Relaxed structures from a DFT study of the Σ19 (331)[1-10] symmetric tilt grain boundary in diamond-cubic Ge

They can include metastable forms and reference structures, such as a clean host or a free molecule. Learned potentials proposed many of the starting structures, and made any amorphous part.

One form of the boundary (Ge48), relaxed in r2SCAN:
{"group": "Cmcm", "cell": {"a": 4.014, "b": 17.497, "c": 31.326}, "sites": [["Ge", "4c", 0, 0.194, 0.75], ["Ge", "4c", 0, 0.3856, 0.25], ["Ge", "8f", 0, 0.0229, 0.1633], ["Ge", "8f", 0, 0.0261, 0.5364], ["Ge", "8f", 0, 0.0776, 0.0895], ["Ge", "8f", 0, 0.1337, 0.2105], ["Ge", "8f", 0, 0.2355, 0.6249], ["Ge", "8f", 0, 0.2904, 0.5035], ["Ge", "8f", 0, 0.291, 0.6947], ["Ge", "8f", 0, 0.3441, 0.1208], ["Ge", "8f", 0, 0.3442, 0.576], ["Ge", "8f", 0, 0.3966, 0.0481], ["Ge", "8f", 0, 0.4456, 0.1767]]}
